Relaxed crystal structures

CaYF5 (C2/c), relaxed in r2SCAN:
{"group": "C2/c", "cell": {"a": 4.205, "b": 15.231, "c": 5.537, "beta": 94.12}, "sites": [["Ca", "4e", 0, 0.1804, 0.25], ["Y", "4e", 0, 0.4222, 0.25], ["F", "4e", 0, 0.8721, 0.25], ["F", "8f", 0.0018, 0.3053, -0.0042], ["F", "8f", 0.2406, 0.4576, 0.6119]]}

SrYCl5 (C2/c), relaxed in r2SCAN:
{"group": "C2/c", "cell": {"a": 5.409, "b": 18.799, "c": 6.728, "beta": 93.96}, "sites": [["Sr", "4e", 0, 0.1744, 0.25], ["Y", "4e", 0, 0.4218, 0.25], ["Cl", "4e", 0, 0.8712, 0.25], ["Cl", "8f", 0.003, 0.308, -0.0043], ["Cl", "8f", 0.2443, 0.4647, 0.6035]]}

SrScF5 (C2/c), relaxed in r2SCAN:
{"group": "C2/c", "cell": {"a": 4.226, "b": 14.995, "c": 5.418, "beta": 92.65}, "sites": [["Sr", "4e", 0, 0.1715, 0.25], ["Sc", "4e", 0, 0.4254, 0.25], ["F", "4e", 0, 0.8789, 0.25], ["F", "8f", 0.0096, 0.3163, 0.0072], ["F", "8f", 0.2312, 0.4681, 0.5953]]}

BaScCl5 (C2/c), relaxed in r2SCAN:
{"group": "C2/c", "cell": {"a": 5.718, "b": 18.151, "c": 6.566, "beta": 91.66}, "sites": [["Ba", "4e", 0, 0.1677, 0.25], ["Sc", "4e", 0, 0.4251, 0.25], ["Cl", "4e", 0, 0.8653, 0.25], ["Cl", "8f", 0.0091, 0.3193, -0.0005], ["Cl", "8f", 0.2414, 0.4778, 0.5825]]}

SrLaCl5 (C2/c), relaxed in r2SCAN:
{"group": "C2/c", "cell": {"a": 5.515, "b": 19.351, "c": 6.939, "beta": 94.34}, "sites": [["Sr", "4e", 0, 0.1779, 0.25], ["La", "4e", 0, 0.4206, 0.25], ["Cl", "4e", 0, 0.8693, 0.25], ["Cl", "8f", 0.0005, 0.3036, 0.9913], ["Cl", "8f", 0.2475, 0.4599, 0.6125]]}

BaScF5 (C2/c), relaxed in r2SCAN:
{"group": "C2/c", "cell": {"a": 4.475, "b": 15.327, "c": 5.558, "beta": 91.59}, "sites": [["Ba", "4e", 0, 0.1667, 0.25], ["Sc", "4e", 0, 0.4273, 0.25], ["F", "4e", 0, 0.8794, 0.25], ["F", "8f", 0.01, 0.3236, 0.0134], ["F", "8f", 0.2281, 0.475, 0.5824]]}

BaYCl5 (C2/c), relaxed in r2SCAN:
{"group": "C2/c", "cell": {"a": 5.54, "b": 19.172, "c": 6.811, "beta": 93}, "sites": [["Ba", "4e", 0, 0.1715, 0.25], ["Y", "4e", 0, 0.4233, 0.25], ["Cl", "4e", 0, 0.8723, 0.25], ["Cl", "8f", 0.0074, 0.3125, 0.9984], ["Cl", "8f", 0.2428, 0.4687, 0.5958]]}
